Relaxed structures: Pnma Cr3C(010) on Cmcm SnSe(010)

4 cells of Cr3C(010) on 5 of SnSe(010), with [001] along [100]; the film is strained by +1.9% and −4.8% in the plane and +2.4% along its normal. The learned potential PET-MAD placed the film on the substrate, for up to three pairs of terminations. DFT then relaxed up to 6 Å on each side of the interface, with the rest of the substrate held and the rest of the film rigid, and the same atoms of each slab alone.

The interface (32 C, 96 Cr, 40 Se and 40 Sn atoms), relaxed in r2SCAN+rVV10:
208
Lattice="0 4.2553 0 -21.142 0 0 0 0 48" pbc="T T F"
Sn -20.221 4.089 6.742
Sn -15.993 4.089 6.742
Sn -11.764 4.089 6.742
Sn -7.536 4.089 6.742
Sn -3.308 4.089 6.742
Se -17.95 2.057 6.988
Se -13.722 2.057 6.988
Se -9.493 2.057 6.988
Se -5.265 2.057 6.988
Se -1.036 2.057 6.988
Se -20.069 4.179 9.443
Se -15.841 4.179 9.443
Se -11.612 4.179 9.443
Se -7.384 4.179 9.443
Se -3.156 4.179 9.443
Sn -18.123 1.94 9.691
Sn -13.894 1.94 9.691
Sn -9.666 1.94 9.691
Sn -5.438 1.94 9.691
Sn -1.209 1.94 9.691
Sn -20.085 2.128 12.679
Sn -15.857 2.128 12.679
Sn -11.628 2.128 12.679
Sn -7.4 2.128 12.679
Sn -3.171 2.128 12.679
Se -17.971 0 12.925
Se -13.742 0 12.925
Se -9.514 0 12.925
Se -5.286 0 12.925
Se -1.057 0 12.925
Se -20.085 2.128 15.385
Se -15.857 2.128 15.385
Se -11.628 2.128 15.385
Se -7.4 2.128 15.385
Se -3.171 2.128 15.385
Sn -17.971 0 15.631
Sn -13.742 0 15.631
Sn -9.514 0 15.631
Sn -5.286 0 15.631
Sn -1.057 0 15.631
Sn -20.085 0 18.548
Sn -15.857 0 18.548
Sn -11.628 0 18.548
Sn -7.4 0 18.548
Sn -3.171 0 18.548
Se -17.971 2.128 18.794
Se -13.742 2.128 18.794
Se -9.514 2.128 18.794
Se -5.286 2.128 18.794
Se -1.057 2.128 18.794
Se -20.085 0 21.254
Se -15.857 0 21.254
Se -11.628 0 21.254
Se -7.4 0 21.254
Se -3.171 0 21.254
Sn -17.971 2.128 21.5
Sn -13.742 2.128 21.5
Sn -9.514 2.128 21.5
Sn -5.286 2.128 21.5
Sn -1.057 2.128 21.5
Sn -7.383 2.861 24.075
Sn -15.754 2.846 24.289
Sn -20.161 2.832 24.408
Sn -3.199 2.764 24.394
Se -5.244 0.288 24.475
Sn -11.498 2.739 24.491
Se -17.959 0.308 24.582
Se -9.505 0.307 24.615
Se -13.686 0.262 25.095
Se -1.098 0.224 25.248
Se -7.263 2.462 26.906
Se -19.87 2.166 27.131
Se -16.093 2.251 27.106
Se -3.51 2.186 27.222
Sn -17.994 0.382 27.34
Se -11.297 2.219 27.382
Sn -5.499 0.37 27.509
Sn -9.202 0.54 27.653
Sn -14.1 0.517 27.77
Sn -1.206 4.128 27.944
Cr -17.918 2.69 28.929
Cr -2.198 2.007 29.287
Cr -15.389 2.933 29.34
Cr -7.373 2.071 29.356
Cr -12.651 2.279 29.37
Cr -4.596 2.671 29.39
Cr -20.477 2.8 29.384
Cr -10.1 2.958 29.409
Cr -8.269 0.037 30.103
Cr -2.974 0.057 30.12
Cr -18.761 0.213 30.073
Cr -16.307 0.727 30.068
Cr -10.957 0.729 30.095
Cr -5.624 0.74 30.115
Cr -0.282 0.896 30.137
Cr -13.548 4.253 30.165
Cr -9.046 2.054 31.342
Cr -16.965 2.956 31.306
Cr -6.389 2.967 31.327
Cr -1.08 3.041 31.321
C -20.339 3.967 31.326
C -7.169 1.12 31.412
C -12.491 1.157 31.398
C -1.857 1.168 31.396
Cr -19.517 2.146 31.354
Cr -14.355 2.068 31.354
Cr -3.722 2.097 31.355
Cr -11.677 2.956 31.37
C -15.119 3.926 31.378
C -9.821 3.917 31.386
C -4.533 3.908 31.402
C -17.73 1.148 31.491
Cr -18.813 0.002 32.66
Cr -13.545 0.003 32.685
Cr -2.947 0.015 32.67
Cr -16.181 0.777 32.662
Cr -10.904 0.789 32.652
Cr -5.596 0.801 32.681
Cr -0.289 0.821 32.674
Cr -8.258 4.255 32.671
Cr -18.027 2.148 33.417
Cr -12.755 2.132 33.404
Cr -7.458 2.136 33.403
Cr -2.153 2.151 33.392
Cr -20.678 2.946 33.407
Cr -15.396 2.914 33.401
Cr -10.101 2.911 33.402
Cr -4.826 2.933 33.411
Cr -19.889 0.872 34.705
Cr -14.604 0.872 34.705
Cr -9.318 0.872 34.705
Cr -4.032 0.872 34.705
C -16.459 1.799 34.707
C -11.173 1.799 34.707
C -5.888 1.799 34.707
C -0.602 1.799 34.707
C -19.124 3.225 34.705
C -13.839 3.225 34.705
C -8.553 3.225 34.705
C -3.268 3.225 34.705
Cr -17.276 4.216 34.703
Cr -11.99 4.216 34.703
Cr -6.705 4.216 34.703
Cr -1.419 4.216 34.703
Cr -18.018 2.113 36.008
Cr -12.733 2.113 36.008
Cr -7.447 2.113 36.008
Cr -2.162 2.113 36.008
Cr -20.689 2.942 36.012
Cr -15.404 2.942 36.012
Cr -10.118 2.942 36.012
Cr -4.833 2.942 36.012
Cr -16.193 0.778 36.759
Cr -10.907 0.778 36.759
Cr -5.622 0.778 36.759
Cr -0.336 0.778 36.759
Cr -18.803 4.206 36.758
Cr -13.518 4.206 36.758
Cr -8.233 4.206 36.758
Cr -2.947 4.206 36.758
C -17.748 1.101 38.061
C -12.462 1.101 38.061
C -7.177 1.101 38.061
C -1.891 1.101 38.061
Cr -19.59 2.054 38.071
Cr -14.304 2.054 38.071
Cr -9.019 2.054 38.071
Cr -3.733 2.054 38.071
Cr -16.942 2.938 38.085
Cr -11.656 2.938 38.085
Cr -6.371 2.938 38.085
Cr -1.085 2.938 38.085
C -20.387 3.896 38.053
C -15.101 3.896 38.053
C -9.816 3.896 38.053
C -4.53 3.896 38.053
Cr -16.174 0.773 39.335
Cr -10.889 0.773 39.335
Cr -5.603 0.773 39.335
Cr -0.318 0.773 39.335
Cr -18.816 4.216 39.332
Cr -13.531 4.216 39.332
Cr -8.245 4.216 39.332
Cr -2.96 4.216 39.332
Cr -18.06 2.072 40.192
Cr -12.774 2.072 40.192
Cr -7.489 2.072 40.192
Cr -2.203 2.072 40.192
Cr -20.698 2.917 40.189
Cr -15.412 2.917 40.189
Cr -10.127 2.917 40.189
Cr -4.841 2.917 40.189
C -16.44 1.639 41.229
C -11.155 1.639 41.229
C -5.869 1.639 41.229
C -0.584 1.639 41.229
C -19.082 3.351 41.232
C -13.797 3.351 41.232
C -8.511 3.351 41.232
C -3.226 3.351 41.232
Cr -19.868 0.865 41.288
Cr -14.582 0.865 41.288
Cr -9.297 0.865 41.288
Cr -4.011 0.865 41.288
Cr -17.223 4.125 41.286
Cr -11.938 4.125 41.286
Cr -6.652 4.125 41.286
Cr -1.367 4.125 41.286

The strained slab of Pnma Cr3C(010) alone (32 C and 96 Cr atoms), relaxed in r2SCAN+rVV10:
128
Lattice="0 4.2553 0 -21.142 0 0 0 0 25.6" pbc="T T F"
Cr -17.911 2.378 6.887
Cr -12.625 2.377 6.887
Cr -7.34 2.378 6.887
Cr -2.054 2.378 6.887
Cr -20.551 2.708 6.887
Cr -15.266 2.708 6.887
Cr -9.981 2.708 6.887
Cr -4.695 2.708 6.887
Cr -18.871 0.077 7.485
Cr -13.585 0.077 7.485
Cr -8.3 0.077 7.485
Cr -3.014 0.077 7.485
Cr -16.227 0.757 7.486
Cr -10.942 0.757 7.486
Cr -5.656 0.757 7.486
Cr -0.371 0.757 7.486
Cr -19.617 2.112 8.743
Cr -14.331 2.112 8.743
Cr -9.046 2.112 8.743
Cr -3.76 2.113 8.743
Cr -16.974 2.977 8.74
Cr -11.689 2.977 8.74
Cr -6.403 2.977 8.74
Cr -1.117 2.977 8.74
C -17.765 1.129 8.797
C -12.48 1.129 8.798
C -7.194 1.129 8.798
C -1.909 1.129 8.797
C -20.408 3.958 8.797
C -15.123 3.958 8.797
C -9.837 3.958 8.797
C -4.552 3.958 8.797
Cr -18.842 0.024 10.08
Cr -13.556 0.024 10.08
Cr -8.271 0.024 10.08
Cr -2.985 0.024 10.08
Cr -16.198 0.811 10.079
Cr -10.912 0.811 10.078
Cr -5.627 0.811 10.079
Cr -0.341 0.811 10.079
Cr -18.032 2.154 10.821
Cr -12.747 2.154 10.821
Cr -7.461 2.154 10.821
Cr -2.176 2.154 10.821
Cr -20.682 2.938 10.824
Cr -15.397 2.938 10.824
Cr -10.111 2.938 10.824
Cr -4.826 2.938 10.824
Cr -19.898 0.885 12.116
Cr -14.613 0.885 12.116
Cr -9.327 0.885 12.116
Cr -4.042 0.885 12.116
C -16.468 1.812 12.118
C -11.182 1.812 12.118
C -5.897 1.812 12.118
C -0.611 1.812 12.118
C -19.133 3.238 12.115
C -13.848 3.238 12.115
C -8.562 3.238 12.115
C -3.277 3.238 12.115
Cr -17.285 4.23 12.114
Cr -11.999 4.23 12.114
Cr -6.714 4.23 12.114
Cr -1.428 4.23 12.114
Cr -18.027 2.126 13.419
Cr -12.742 2.126 13.419
Cr -7.456 2.126 13.419
Cr -2.171 2.126 13.419
Cr -20.698 2.955 13.423
Cr -15.413 2.955 13.423
Cr -10.127 2.955 13.423
Cr -4.842 2.955 13.423
Cr -16.202 0.792 14.169
Cr -10.916 0.792 14.169
Cr -5.631 0.792 14.169
Cr -0.345 0.792 14.169
Cr -18.813 4.219 14.169
Cr -13.527 4.219 14.169
Cr -8.242 4.219 14.169
Cr -2.956 4.219 14.169
C -17.757 1.115 15.471
C -12.471 1.115 15.471
C -7.186 1.115 15.471
C -1.9 1.115 15.471
Cr -19.599 2.067 15.482
Cr -14.313 2.067 15.482
Cr -9.028 2.067 15.482
Cr -3.743 2.067 15.482
Cr -16.951 2.951 15.495
Cr -11.665 2.951 15.495
Cr -6.38 2.951 15.495
Cr -1.094 2.951 15.495
C -20.396 3.909 15.464
C -15.11 3.909 15.464
C -9.825 3.909 15.464
C -4.539 3.909 15.464
Cr -16.183 0.787 16.745
Cr -10.898 0.787 16.745
Cr -5.612 0.787 16.745
Cr -0.327 0.787 16.745
Cr -18.826 4.229 16.742
Cr -13.54 4.229 16.742
Cr -8.255 4.229 16.742
Cr -2.969 4.229 16.742
Cr -18.069 2.086 17.602
Cr -12.783 2.086 17.602
Cr -7.498 2.086 17.602
Cr -2.212 2.086 17.602
Cr -20.707 2.93 17.6
Cr -15.422 2.93 17.6
Cr -10.136 2.93 17.6
Cr -4.851 2.93 17.6
C -16.449 1.653 18.64
C -11.164 1.653 18.64
C -5.878 1.653 18.64
C -0.593 1.653 18.64
C -19.091 3.365 18.642
C -13.806 3.365 18.642
C -8.52 3.365 18.642
C -3.235 3.365 18.642
Cr -19.877 0.878 18.699
Cr -14.591 0.878 18.699
Cr -9.306 0.878 18.699
Cr -4.021 0.878 18.699
Cr -17.232 4.138 18.696
Cr -11.947 4.138 18.696
Cr -6.662 4.138 18.696
Cr -1.376 4.138 18.696

The interface (32 C, 96 Cr, 40 Se and 40 Sn atoms), relaxed in r2SCAN+rVV10:
208
Lattice="0 4.2553 0 -21.142 0 0 0 0 48" pbc="T T F"
Sn -20.221 4.089 6.676
Sn -15.993 4.089 6.676
Sn -11.764 4.089 6.676
Sn -7.536 4.089 6.676
Sn -3.308 4.089 6.676
Se -17.95 2.057 6.922
Se -13.722 2.057 6.922
Se -9.493 2.057 6.922
Se -5.265 2.057 6.922
Se -1.036 2.057 6.922
Se -20.069 4.179 9.376
Se -15.841 4.179 9.376
Se -11.612 4.179 9.376
Se -7.384 4.179 9.376
Se -3.156 4.179 9.376
Sn -18.123 1.94 9.624
Sn -13.894 1.94 9.624
Sn -9.666 1.94 9.624
Sn -5.438 1.94 9.624
Sn -1.209 1.94 9.624
Sn -20.085 2.128 12.613
Sn -15.857 2.128 12.613
Sn -11.628 2.128 12.613
Sn -7.4 2.128 12.613
Sn -3.171 2.128 12.613
Se -17.971 0 12.859
Se -13.742 0 12.859
Se -9.514 0 12.859
Se -5.286 0 12.859
Se -1.057 0 12.859
Se -20.085 2.128 15.318
Se -15.857 2.128 15.318
Se -11.628 2.128 15.318
Se -7.4 2.128 15.318
Se -3.171 2.128 15.318
Sn -17.971 0 15.565
Sn -13.742 0 15.565
Sn -9.514 0 15.565
Sn -5.286 0 15.565
Sn -1.057 0 15.565
Sn -20.085 0 18.481
Sn -15.857 0 18.481
Sn -11.628 0 18.481
Sn -7.4 0 18.481
Sn -3.171 0 18.481
Se -17.971 2.128 18.727
Se -13.742 2.128 18.727
Se -9.514 2.128 18.727
Se -5.286 2.128 18.727
Se -1.057 2.128 18.727
Se -20.085 0 21.187
Se -15.857 0 21.187
Se -11.628 0 21.187
Se -7.4 0 21.187
Se -3.171 0 21.187
Sn -17.971 2.128 21.433
Sn -13.742 2.128 21.433
Sn -9.514 2.128 21.433
Sn -5.286 2.128 21.433
Sn -1.057 2.128 21.433
Sn -7.396 2.637 24.135
Sn -3.13 2.679 24.155
Sn -20.16 2.751 24.157
Sn -11.604 2.708 24.3
Se -5.255 0.103 24.519
Se -18.077 0.311 24.617
Sn -15.955 2.798 24.561
Se -13.75 0.219 24.814
Se -1.118 0.207 24.856
Se -9.452 0.072 24.96
Se -7.075 1.808 26.836
Se -3.38 2.098 27.03
Se -20.058 2.753 27.025
Se -11.505 2.102 27.085
Sn -18.427 0.595 27.439
Sn -5.427 3.967 27.42
Sn -13.562 0.407 27.558
Se -16.128 3.366 27.598
Sn -1.216 0.238 27.729
Sn -9.265 4.12 27.774
Cr -4.777 1.749 29.034
Cr -18.071 2.602 28.986
Cr -7.518 2.602 29.045
Cr -15.447 1.682 29.093
Cr -20.717 1.764 29.099
Cr -10.245 1.859 29.099
Cr -12.794 2.607 29.076
Cr -2.274 2.56 29.092
Cr -18.889 0.517 30.205
Cr -13.523 0.451 30.231
Cr -2.97 0.457 30.214
Cr -8.248 0.556 30.234
Cr -16.195 3.821 30.182
Cr -5.673 3.816 30.178
Cr -10.877 3.899 30.238
C -17.04 1.416 30.285
C -6.384 1.467 30.287
C -1.14 1.472 30.341
C -19.619 2.918 30.323
C -14.368 2.864 30.318
C -9.045 2.898 30.343
C -3.802 2.894 30.343
Cr -0.325 3.846 30.253
C -11.735 1.452 30.355
Cr -15.457 1.744 31.589
Cr -20.722 1.798 31.626
Cr -10.163 1.82 31.633
Cr -4.872 1.763 31.599
Cr -2.237 2.543 31.637
Cr -18.065 2.589 31.573
Cr -12.81 2.561 31.617
Cr -7.494 2.571 31.613
Cr -17.3 0.439 32.27
Cr -11.995 0.424 32.287
Cr -6.716 0.444 32.288
Cr -1.428 0.423 32.282
Cr -19.933 3.908 32.3
Cr -14.654 3.899 32.271
Cr -9.357 3.936 32.279
Cr -4.077 3.914 32.277
C -15.745 0.747 33.61
C -21.021 0.759 33.615
C -10.45 0.761 33.619
C -5.166 0.756 33.615
Cr -19.154 1.724 33.611
Cr -13.879 1.707 33.608
Cr -8.588 1.731 33.614
Cr -3.302 1.715 33.616
Cr -16.511 2.625 33.613
Cr -11.223 2.631 33.632
Cr -5.932 2.628 33.624
Cr -0.655 2.622 33.625
C -18.371 3.584 33.603
C -13.096 3.58 33.608
C -7.798 3.583 33.605
C -2.521 3.585 33.605
Cr -17.307 0.466 34.907
Cr -12.022 0.466 34.907
Cr -6.736 0.466 34.907
Cr -1.451 0.466 34.907
Cr -19.922 3.891 34.903
Cr -14.636 3.891 34.903
Cr -9.351 3.891 34.903
Cr -4.065 3.891 34.903
Cr -20.707 1.73 35.652
Cr -15.422 1.73 35.652
Cr -10.136 1.73 35.652
Cr -4.851 1.73 35.652
Cr -18.096 2.557 35.653
Cr -12.811 2.557 35.653
Cr -7.525 2.557 35.653
Cr -2.24 2.557 35.653
Cr -18.849 0.481 36.949
Cr -13.564 0.481 36.949
Cr -8.278 0.481 36.949
Cr -2.993 0.481 36.949
Cr -16.214 3.811 36.935
Cr -10.928 3.811 36.935
Cr -5.643 3.811 36.935
Cr -0.357 3.811 36.935
C -16.993 1.439 36.958
C -11.708 1.439 36.958
C -6.422 1.439 36.958
C -1.137 1.439 36.958
C -19.64 2.859 36.968
C -14.355 2.859 36.968
C -9.069 2.859 36.968
C -3.784 2.859 36.968
Cr -20.719 1.706 38.262
Cr -15.433 1.706 38.262
Cr -10.148 1.706 38.262
Cr -4.862 1.706 38.262
Cr -18.072 2.584 38.261
Cr -12.786 2.584 38.261
Cr -7.501 2.584 38.261
Cr -2.215 2.584 38.261
Cr -17.313 0.46 39.003
Cr -12.028 0.46 39.003
Cr -6.742 0.46 39.003
Cr -1.457 0.46 39.003
Cr -19.959 3.833 39
Cr -14.673 3.833 39
Cr -9.388 3.833 39
Cr -4.102 3.833 39
C -18.349 3.514 40.242
C -13.063 3.514 40.242
C -7.778 3.514 40.242
C -2.492 3.514 40.242
C -21.001 0.756 40.264
C -15.716 0.756 40.264
C -10.43 0.756 40.264
C -5.145 0.756 40.264
Cr -19.18 1.7 40.385
Cr -13.895 1.7 40.385
Cr -8.61 1.7 40.385
Cr -3.324 1.7 40.385
Cr -16.525 2.592 40.388
Cr -11.24 2.592 40.388
Cr -5.954 2.592 40.388
Cr -0.669 2.592 40.388
Cr -17.405 0.575 41.338
Cr -12.119 0.575 41.338
Cr -6.834 0.575 41.338
Cr -1.548 0.575 41.338
Cr -20.003 3.712 41.345
Cr -14.717 3.712 41.345
Cr -9.432 3.712 41.345
Cr -4.146 3.712 41.345

The strained slab of Pnma Cr3C(010) alone (32 C and 96 Cr atoms), relaxed in r2SCAN+rVV10:
128
Lattice="0 4.2553 0 -21.142 0 0 0 0 25.6" pbc="T T F"
Cr -20.567 1.955 6.716
Cr -15.287 1.954 6.716
Cr -10.002 1.953 6.716
Cr -4.715 1.956 6.716
Cr -18.184 2.873 6.696
Cr -12.895 2.874 6.696
Cr -7.612 2.873 6.696
Cr -2.334 2.871 6.696
Cr -18.838 0.699 7.692
Cr -13.554 0.701 7.693
Cr -8.268 0.701 7.693
Cr -2.98 0.7 7.692
Cr -16.285 4.025 7.717
Cr -11.002 4.025 7.717
Cr -5.719 4.024 7.717
Cr -0.432 4.023 7.718
C -17.013 1.644 7.789
C -11.728 1.644 7.79
C -6.442 1.644 7.788
C -1.154 1.645 7.786
C -19.712 3.207 7.916
C -14.425 3.206 7.914
C -9.141 3.206 7.914
C -3.857 3.208 7.917
Cr -20.746 1.955 9.098
Cr -15.461 1.957 9.099
Cr -10.175 1.956 9.099
Cr -4.89 1.955 9.098
Cr -18.105 2.77 9.124
Cr -12.82 2.771 9.124
Cr -7.535 2.77 9.124
Cr -2.25 2.768 9.124
Cr -17.309 0.662 9.809
Cr -12.024 0.662 9.809
Cr -6.739 0.662 9.809
Cr -1.453 0.661 9.809
Cr -19.962 4.109 9.818
Cr -14.676 4.109 9.818
Cr -9.391 4.109 9.818
Cr -4.105 4.11 9.818
C -21.05 0.979 11.14
C -15.765 0.979 11.14
C -10.479 0.979 11.14
C -5.194 0.979 11.14
Cr -19.19 1.932 11.132
Cr -13.904 1.932 11.133
Cr -8.619 1.932 11.133
Cr -3.333 1.932 11.132
Cr -16.532 2.849 11.144
Cr -11.247 2.85 11.144
Cr -5.961 2.85 11.144
Cr -0.676 2.85 11.144
C -18.398 3.797 11.132
C -13.112 3.797 11.132
C -7.827 3.797 11.132
C -2.541 3.797 11.131
Cr -17.335 0.683 12.43
Cr -12.049 0.683 12.43
Cr -6.764 0.683 12.43
Cr -1.478 0.683 12.43
Cr -19.949 4.109 12.425
Cr -14.664 4.109 12.425
Cr -9.378 4.109 12.425
Cr -4.093 4.109 12.425
Cr -20.735 1.947 13.175
Cr -15.449 1.947 13.175
Cr -10.164 1.947 13.175
Cr -4.878 1.947 13.175
Cr -18.124 2.775 13.176
Cr -12.838 2.775 13.176
Cr -7.553 2.775 13.176
Cr -2.267 2.775 13.176
Cr -18.877 0.699 14.471
Cr -13.591 0.699 14.471
Cr -8.306 0.699 14.471
Cr -3.02 0.699 14.471
C -17.02 1.657 14.481
C -11.735 1.657 14.481
C -6.449 1.657 14.481
C -1.164 1.657 14.481
C -19.668 3.077 14.491
C -14.382 3.077 14.491
C -9.097 3.077 14.491
C -3.811 3.077 14.491
Cr -16.241 4.029 14.458
Cr -10.956 4.029 14.458
Cr -5.67 4.029 14.458
Cr -0.385 4.029 14.458
Cr -20.746 1.924 15.785
Cr -15.461 1.924 15.785
Cr -10.175 1.924 15.785
Cr -4.89 1.924 15.785
Cr -18.099 2.802 15.784
Cr -12.814 2.802 15.784
Cr -7.528 2.802 15.784
Cr -2.243 2.802 15.784
Cr -17.341 0.678 16.526
Cr -12.055 0.678 16.526
Cr -6.77 0.678 16.526
Cr -1.484 0.678 16.526
Cr -19.986 4.051 16.523
Cr -14.701 4.051 16.523
Cr -9.415 4.051 16.523
Cr -4.13 4.051 16.523
C -21.029 0.974 17.787
C -15.743 0.974 17.787
C -10.458 0.974 17.787
C -5.172 0.974 17.787
C -18.376 3.732 17.765
C -13.091 3.732 17.765
C -7.805 3.732 17.765
C -2.52 3.732 17.765
Cr -19.208 1.918 17.908
Cr -13.922 1.918 17.908
Cr -8.637 1.918 17.908
Cr -3.351 1.918 17.908
Cr -16.553 2.81 17.911
Cr -11.267 2.81 17.911
Cr -5.982 2.81 17.911
Cr -0.696 2.81 17.911
Cr -17.432 0.793 18.861
Cr -12.147 0.793 18.861
Cr -6.861 0.793 18.861
Cr -1.576 0.793 18.861
Cr -20.03 3.93 18.868
Cr -14.745 3.93 18.868
Cr -9.459 3.93 18.868
Cr -4.174 3.93 18.868

The interface (32 C, 96 Cr, 40 Se and 40 Sn atoms), relaxed in r2SCAN+rVV10:
208
Lattice="0 4.2553 0 -21.142 0 0 0 0 48" pbc="T T F"
Sn -20.221 4.089 6.6
Sn -15.993 4.089 6.6
Sn -11.764 4.089 6.6
Sn -7.536 4.089 6.6
Sn -3.308 4.089 6.6
Se -17.95 2.057 6.846
Se -13.722 2.057 6.846
Se -9.493 2.057 6.846
Se -5.265 2.057 6.846
Se -1.036 2.057 6.846
Se -20.069 4.179 9.301
Se -15.841 4.179 9.301
Se -11.612 4.179 9.301
Se -7.384 4.179 9.301
Se -3.156 4.179 9.301
Sn -18.123 1.94 9.549
Sn -13.894 1.94 9.549
Sn -9.666 1.94 9.549
Sn -5.438 1.94 9.549
Sn -1.209 1.94 9.549
Sn -20.085 2.128 12.537
Sn -15.857 2.128 12.537
Sn -11.628 2.128 12.537
Sn -7.4 2.128 12.537
Sn -3.171 2.128 12.537
Se -17.971 0 12.783
Se -13.742 0 12.783
Se -9.514 0 12.783
Se -5.286 0 12.783
Se -1.057 0 12.783
Se -20.085 2.128 15.243
Se -15.857 2.128 15.243
Se -11.628 2.128 15.243
Se -7.4 2.128 15.243
Se -3.171 2.128 15.243
Sn -17.971 0 15.489
Sn -13.742 0 15.489
Sn -9.514 0 15.489
Sn -5.286 0 15.489
Sn -1.057 0 15.489
Sn -20.085 0 18.406
Sn -15.857 0 18.406
Sn -11.628 0 18.406
Sn -7.4 0 18.406
Sn -3.171 0 18.406
Se -17.971 2.128 18.652
Se -13.742 2.128 18.652
Se -9.514 2.128 18.652
Se -5.286 2.128 18.652
Se -1.057 2.128 18.652
Se -20.085 0 21.112
Se -15.857 0 21.112
Se -11.628 0 21.112
Se -7.4 0 21.112
Se -3.171 0 21.112
Sn -17.971 2.128 21.358
Sn -13.742 2.128 21.358
Sn -9.514 2.128 21.358
Sn -5.286 2.128 21.358
Sn -1.057 2.128 21.358
Sn -11.555 2.72 24.128
Sn -3.192 2.969 24.13
Sn -7.225 2.803 24.249
Sn -15.961 2.832 24.294
Sn -20.045 2.964 24.287
Se -0.991 0.47 24.437
Se -13.642 0.274 24.471
Se -5.283 0.397 24.546
Se -9.424 0.235 24.555
Se -17.897 0.41 24.69
Se -3.025 2.538 26.891
Se -11.421 2.188 27.034
Sn -1.26 0.454 27.237
Sn -13.637 0.584 27.188
Se -15.509 2.588 27.223
Sn -9.413 0.337 27.295
Se -7.426 2.235 27.276
Se -20.423 2.784 27.286
Sn -5.184 0.068 27.759
Sn -18.201 0.839 27.799
Cr -0.569 2.089 29.444
Cr -16.46 2.151 29.448
Cr -6.042 2.184 29.4
Cr -19.213 3.047 29.435
Cr -3.311 3.034 29.438
Cr -8.551 3.08 29.408
Cr -13.975 3.178 29.42
Cr -11.296 2.201 29.525
C -19.953 1.21 29.729
C -4.207 1.327 29.663
C -14.665 1.364 29.731
C -9.472 1.414 29.707
C -17.396 3.82 29.729
C -1.485 3.79 29.671
C -12.138 3.926 29.719
C -6.804 3.993 29.708
Cr -2.574 0.807 30.633
Cr -15.763 0.096 30.654
Cr -10.52 0.151 30.695
Cr -21.064 0.028 30.75
Cr -5.221 0.106 30.776
Cr -18.393 0.843 30.796
Cr -13.123 0.933 30.779
Cr -7.895 0.905 30.761
Cr -20.27 2.207 31.538
Cr -4.394 2.245 31.529
Cr -1.781 2.928 31.532
Cr -7.067 2.984 31.525
Cr -15.002 2.259 31.573
Cr -9.719 2.297 31.55
Cr -17.61 2.957 31.573
Cr -12.355 3.018 31.566
Cr -19.492 0.011 32.81
Cr -14.212 0.044 32.799
Cr -8.923 0.047 32.789
Cr -3.615 0.034 32.788
Cr -16.833 0.914 32.812
Cr -6.272 0.94 32.802
Cr -1.006 0.91 32.779
Cr -11.541 0.957 32.809
C -18.717 1.865 32.848
C -13.434 1.89 32.846
C -8.155 1.902 32.836
C -5.503 3.337 32.82
C -0.228 3.312 32.828
C -2.871 1.885 32.853
C -16.083 3.33 32.876
C -10.805 3.352 32.864
Cr -20.286 2.192 34.129
Cr -14.989 2.211 34.145
Cr -9.706 2.218 34.138
Cr -4.422 2.215 34.132
Cr -7.061 3.02 34.128
Cr -1.776 3.002 34.134
Cr -17.637 2.994 34.154
Cr -12.354 3.016 34.151
Cr -21.047 0.063 34.856
Cr -15.761 0.063 34.856
Cr -10.476 0.063 34.856
Cr -5.19 0.063 34.856
Cr -18.436 0.891 34.857
Cr -13.15 0.891 34.857
Cr -7.865 0.891 34.857
Cr -2.579 0.891 34.857
C -19.992 1.206 36.159
C -14.706 1.206 36.159
C -9.421 1.206 36.159
C -4.135 1.206 36.159
Cr -16.563 2.135 36.158
Cr -11.277 2.135 36.158
Cr -5.992 2.135 36.158
Cr -0.706 2.135 36.158
Cr -19.172 3.04 36.16
Cr -13.887 3.04 36.16
Cr -8.601 3.04 36.16
Cr -3.316 3.04 36.16
C -17.329 4.038 36.16
C -12.044 4.038 36.16
C -6.758 4.038 36.16
C -1.473 4.038 36.16
Cr -21.051 0.04 37.431
Cr -15.765 0.04 37.431
Cr -10.48 0.04 37.431
Cr -5.194 0.04 37.431
Cr -18.418 0.899 37.435
Cr -13.132 0.899 37.435
Cr -7.847 0.899 37.435
Cr -2.561 0.899 37.435
Cr -20.29 2.159 38.229
Cr -15.004 2.159 38.229
Cr -9.719 2.159 38.229
Cr -4.433 2.159 38.229
Cr -17.644 3.041 38.229
Cr -12.358 3.041 38.229
Cr -7.073 3.041 38.229
Cr -1.787 3.041 38.229
Cr -19.514 0.021 39.535
Cr -14.228 0.021 39.535
Cr -8.943 0.021 39.535
Cr -3.657 0.021 39.535
Cr -16.869 0.925 39.534
Cr -11.584 0.925 39.534
Cr -6.298 0.925 39.534
Cr -1.013 0.925 39.534
C -18.723 1.92 39.512
C -13.437 1.92 39.512
C -8.152 1.92 39.512
C -2.866 1.92 39.512
C -16.081 3.277 39.515
C -10.796 3.277 39.515
C -5.51 3.277 39.515
C -0.225 3.277 39.515
Cr -20.224 2.299 40.847
Cr -14.939 2.299 40.847
Cr -9.653 2.299 40.847
Cr -4.368 2.299 40.847
Cr -17.585 2.904 40.846
Cr -12.3 2.904 40.846
Cr -7.014 2.904 40.846
Cr -1.728 2.904 40.846
Cr -16.016 0.363 41.375
Cr -10.731 0.363 41.375
Cr -5.445 0.363 41.375
Cr -0.16 0.363 41.375
Cr -18.662 0.578 41.377
Cr -13.376 0.578 41.377
Cr -8.091 0.578 41.377
Cr -2.805 0.578 41.377
